Relaxed structures: Fm-3m AgBr(110) on P21/c HfO2(10-1)

3 cells of AgBr(110) on 2 of HfO2(10-1), with [1-1-2] along [101]; the film is strained by +4.0% and −4.7% in the plane and +0.2% along its normal. The learned potential PET-MAD placed the film on the substrate, for up to three pairs of terminations. DFT then relaxed up to 6 Å on each side of the interface, with the rest of the substrate held and the rest of the film rigid, and the same atoms of each slab alone.

The interface (33 Ag, 33 Br, 40 Hf and 80 O atoms), relaxed in r2SCAN+rVV10:
186
Lattice="0 6.7011 0 -10.3409 0 0 0 0 56" pbc="T T F"
O -5.58 5.865 7.011
O -0.41 5.865 7.011
Hf -5.343 0.942 7.948
Hf -0.172 0.942 7.948
O -6.394 2.889 7.918
O -1.224 2.889 7.918
O -9.11 2.549 8.132
O -3.94 2.549 8.132
Hf -10.25 4.399 8.327
Hf -5.08 4.399 8.327
O -9.373 6.367 8.97
O -4.202 6.367 8.97
O -6.844 0.722 9.178
O -1.673 0.722 9.178
Hf -7.598 2.687 9.617
Hf -2.427 2.687 9.617
O -6.49 4.677 9.822
O -1.319 4.677 9.822
O -9.009 4.205 10.159
O -3.838 4.205 10.159
Hf -7.963 6.146 10.371
Hf -2.792 6.146 10.371
O -8.628 1.393 10.899
O -3.457 1.393 10.899
O -6.049 2.514 11.092
O -0.878 2.514 11.092
Hf -5.387 4.398 11.736
Hf -0.217 4.398 11.736
O -6.411 6.389 11.888
O -1.241 6.389 11.888
O -9.086 5.922 12.157
O -3.916 5.922 12.157
Hf -10.132 1.22 12.263
Hf -4.962 1.22 12.263
O -9.493 3.136 12.928
O -4.323 3.136 12.928
O -6.908 4.235 13.09
O -1.737 4.235 13.09
Hf -7.542 6.173 13.725
Hf -2.371 6.173 13.725
O -6.504 1.446 13.865
O -1.334 1.446 13.865
O -9.007 0.967 14.127
O -3.837 0.967 14.127
Hf -7.97 2.941 14.268
Hf -2.799 2.941 14.268
O -8.604 4.879 14.902
O -3.433 4.879 14.902
O -6.018 5.977 15.065
O -0.848 5.977 15.065
Hf -5.385 1.214 15.699
Hf -0.214 1.214 15.699
O -6.422 3.188 15.839
O -1.252 3.188 15.839
O -9.089 2.709 16.102
O -3.919 2.709 16.102
Hf -10.127 4.683 16.242
Hf -4.956 4.683 16.242
O -9.493 6.621 16.877
O -4.323 6.621 16.877
O -6.908 1.018 17.039
O -1.737 1.018 17.039
Hf -7.542 2.956 17.674
Hf -2.371 2.956 17.674
O -6.504 4.93 17.814
O -1.334 4.93 17.814
O -9.007 4.452 18.076
O -3.837 4.452 18.076
Hf -7.97 6.426 18.217
Hf -2.799 6.426 18.217
O -8.604 1.662 18.851
O -3.433 1.662 18.851
O -6.018 2.761 19.014
O -0.848 2.761 19.014
Hf -5.385 4.698 19.648
Hf -0.214 4.698 19.648
O -6.422 6.673 19.788
O -1.252 6.673 19.788
O -9.089 6.194 20.051
O -3.919 6.194 20.051
Hf -10.127 1.467 20.191
Hf -4.956 1.467 20.191
O -9.493 3.404 20.826
O -4.323 3.404 20.826
O -6.908 4.503 20.988
O -1.737 4.503 20.988
Hf -7.543 6.43 21.644
Hf -2.386 6.429 21.644
O -1.345 1.717 21.735
O -6.49 1.714 21.794
O -8.991 1.245 22.006
O -3.843 1.246 22.056
Hf -7.963 3.227 22.167
Hf -2.804 3.23 22.167
O -8.615 5.129 22.776
O -3.472 5.13 22.828
O -0.856 6.251 22.953
O -6.071 6.273 23.075
Hf -0.199 1.487 23.534
Hf -5.393 1.484 23.637
O -1.243 3.404 23.714
O -6.416 3.439 23.793
O -9.053 2.966 24.03
O -3.892 2.96 24.099
Hf -10.148 4.94 24.195
Hf -5.003 4.967 24.281
O -9.414 0.201 24.653
O -4.232 0.22 24.804
O -1.611 1.269 24.954
O -6.759 1.323 25.145
Hf -2.448 3.241 25.544
Hf -7.662 3.272 25.623
O -1.371 5.096 25.59
O -6.518 5.194 25.781
O -8.993 4.772 25.908
Hf -8.03 0.01 26.034
O -3.815 4.724 26.009
Hf -2.686 6.649 26.03
O -8.662 1.906 26.718
O -2.895 1.814 26.942
Ag -5.183 5.492 27.862
Br -6.019 2.919 28.148
Ag -9.739 2.205 28.612
Br -1.984 5.4 28.566
Br -8.105 6.264 28.677
Ag -3.907 1.261 28.837
Ag -7.182 1.652 30.347
Br -1.57 1.903 30.29
Ag -3.541 3.9 30.325
Ag -0.061 6.177 30.447
Br -5.109 6.273 30.539
Br -8.856 3.782 30.779
Br -5.172 2.854 32.364
Br -8.632 0.498 32.542
Ag -3.451 0.663 32.533
Ag -6.951 4.992 32.495
Br -1.833 5.137 32.539
Ag -0.162 2.76 32.661
Ag -6.973 1.71 34.564
Br -1.803 1.71 34.564
Br -8.697 3.943 34.564
Ag -3.526 3.943 34.564
Br -5.25 6.177 34.564
Ag -0.08 6.177 34.564
Br -8.697 0.593 36.598
Ag -3.526 0.593 36.598
Br -5.25 2.826 36.598
Ag -0.08 2.826 36.598
Ag -6.973 5.06 36.598
Br -1.803 5.06 36.598
Ag -6.973 1.71 38.632
Br -1.803 1.71 38.632
Br -8.697 3.943 38.632
Ag -3.526 3.943 38.632
Br -5.25 6.177 38.632
Ag -0.08 6.177 38.632
Br -8.697 0.593 40.665
Ag -3.526 0.593 40.665
Br -5.25 2.826 40.665
Ag -0.08 2.826 40.665
Ag -6.973 5.06 40.665
Br -1.803 5.06 40.665
Ag -6.973 1.71 42.699
Br -1.803 1.71 42.699
Br -8.697 3.943 42.699
Ag -3.526 3.943 42.699
Br -5.25 6.177 42.699
Ag -0.08 6.177 42.699
Ag -3.532 0.595 44.665
Ag -0.085 2.829 44.665
Ag -6.979 5.062 44.665
Br -8.699 0.596 44.779
Br -5.252 2.83 44.779
Br -1.805 5.063 44.779
Br -1.811 1.714 46.685
Br -8.705 3.948 46.685
Br -5.258 6.182 46.685
Ag -6.978 1.716 47.01
Ag -3.531 3.95 47.01
Ag -0.084 6.184 47.01
Ag -3.526 0.582 48.526
Ag -0.079 2.816 48.526
Ag -6.973 5.05 48.526
Br -8.695 0.589 48.952
Br -5.248 2.823 48.952
Br -1.801 5.056 48.952

The strained slab of Fm-3m AgBr(110) alone (33 Ag and 33 Br atoms), relaxed in r2SCAN+rVV10:
66
Lattice="0 6.7011 0 -10.3409 0 0 0 0 34.56" pbc="T T F"
Br -5.168 3.045 6.631
Br -2.162 5.79 6.986
Br -7.978 0.391 7.297
Ag -3.854 1.031 7.722
Ag -6.797 4.742 7.86
Ag -3.5 3.967 8.686
Ag -6.465 1.931 8.998
Ag -9.761 0.987 9.093
Ag -0.829 5.145 9.103
Br -8.827 3.866 9.467
Br -1.873 1.941 9.579
Br -5.051 6.083 9.654
Br -5.375 2.796 11.361
Ag -7.009 5.046 11.493
Br -8.672 0.539 11.599
Ag -3.508 0.691 11.626
Br -1.808 5.121 11.636
Ag -0.057 2.837 11.657
Ag -6.966 1.715 13.598
Br -1.795 1.715 13.598
Br -8.689 3.949 13.598
Ag -3.519 3.949 13.598
Br -5.242 6.182 13.598
Ag -0.072 6.182 13.598
Br -8.689 0.598 15.632
Ag -3.519 0.598 15.632
Br -5.242 2.832 15.632
Ag -0.072 2.832 15.632
Ag -6.966 5.066 15.632
Br -1.795 5.066 15.632
Ag -6.966 1.715 17.665
Br -1.795 1.715 17.665
Br -8.689 3.949 17.665
Ag -3.519 3.949 17.665
Br -5.242 6.182 17.665
Ag -0.072 6.182 17.665
Br -8.689 0.598 19.699
Ag -3.519 0.598 19.699
Br -5.242 2.832 19.699
Ag -0.072 2.832 19.699
Ag -6.966 5.066 19.699
Br -1.795 5.066 19.699
Ag -6.966 1.715 21.732
Br -1.795 1.715 21.732
Br -8.689 3.949 21.732
Ag -3.519 3.949 21.732
Br -5.242 6.182 21.732
Ag -0.072 6.182 21.732
Ag -3.524 0.6 23.699
Ag -0.077 2.834 23.699
Ag -6.971 5.068 23.699
Br -8.691 0.601 23.813
Br -5.244 2.835 23.813
Br -1.797 5.069 23.813
Br -1.803 1.72 25.719
Br -8.697 3.954 25.719
Br -5.25 6.187 25.719
Ag -6.971 1.722 26.044
Ag -3.524 3.955 26.044
Ag -0.077 6.189 26.044
Ag -3.518 0.588 27.56
Ag -0.072 2.821 27.56
Ag -6.965 5.055 27.56
Br -8.687 0.594 27.986
Br -5.24 2.828 27.986
Br -1.793 5.062 27.986
